Relaxed surfaces of CdSiCu2Se4 (I-42m)

Miller indices refer to the conventional cell with roughly a = 5.7 Å, c = 10.9 Å. A slab's termination, or an adsorbate's site, needn't be the most stable one. Unless it was free, the lattice is the bulk crystal's, which may come from another functional.

A (001) slab (3 Cd, 6 Cu, 12 Se and 3 Si atoms), relaxed in r2SCAN+rVV10:
24
Lattice="5.7113 0 0 0 5.7113 0 0 0 30.621" pbc="T T F"
Cu 0 2.856 8.335
Se 3.957 1.462 8.412
Se 1.754 4.249 8.412
Cd 0 0 9.84
Si 2.856 2.856 9.885
Se 1.566 1.589 11.322
Se 4.145 4.122 11.322
Cu 2.856 0 12.583
Cu 0 2.856 12.618
Se 4.431 1.271 13.884
Se 1.28 4.44 13.884
Si 0 0 15.311
Cd 2.856 2.856 15.311
Se 1.28 1.271 16.737
Se 4.431 4.44 16.737
Cu 2.856 0 18.038
Cu 0 2.856 18.003
Se 4.145 1.589 19.299
Se 1.566 4.122 19.299
Si 2.856 2.856 20.736
Cd 0 0 20.781
Se 1.754 1.462 22.209
Se 3.957 4.249 22.209
Cu 0 2.856 22.286

A (001) slab (4 Cd, 8 Cu, 16 Se and 4 Si atoms), relaxed in r2SCAN+rVV10 with the first 10 atoms held:
32
Lattice="5.7113 0 0 0 5.7113 0 0 0 36.0347" pbc="T T F"
Si 0 0 15.311
Cd 2.856 2.856 15.311
Se 1.276 1.276 16.737
Se 4.436 4.436 16.737
Cu 2.856 0 18.017
Cu 0 2.856 18.017
Se 4.131 1.58 19.298
Se 1.58 4.131 19.298
Cd 0 0 20.724
Si 2.856 2.856 20.724
Cu 0 2.856 8.335
Se 3.957 1.462 8.412
Se 1.754 4.249 8.412
Cd 0 0 9.84
Si 2.856 2.856 9.885
Se 1.566 1.589 11.322
Se 4.145 4.122 11.322
Cu 2.856 0 12.583
Cu 0 2.856 12.618
Se 4.431 1.271 13.884
Se 1.28 4.44 13.884
Se 1.576 1.585 22.151
Se 4.136 4.126 22.151
Cu 2.856 0 23.417
Cu 0 2.856 23.451
Se 4.421 1.267 24.713
Se 1.29 4.445 24.713
Si 0 0 26.149
Cd 2.856 2.856 26.195
Se 1.101 1.394 27.623
Se 4.61 4.317 27.623
Cu 2.856 0 27.699
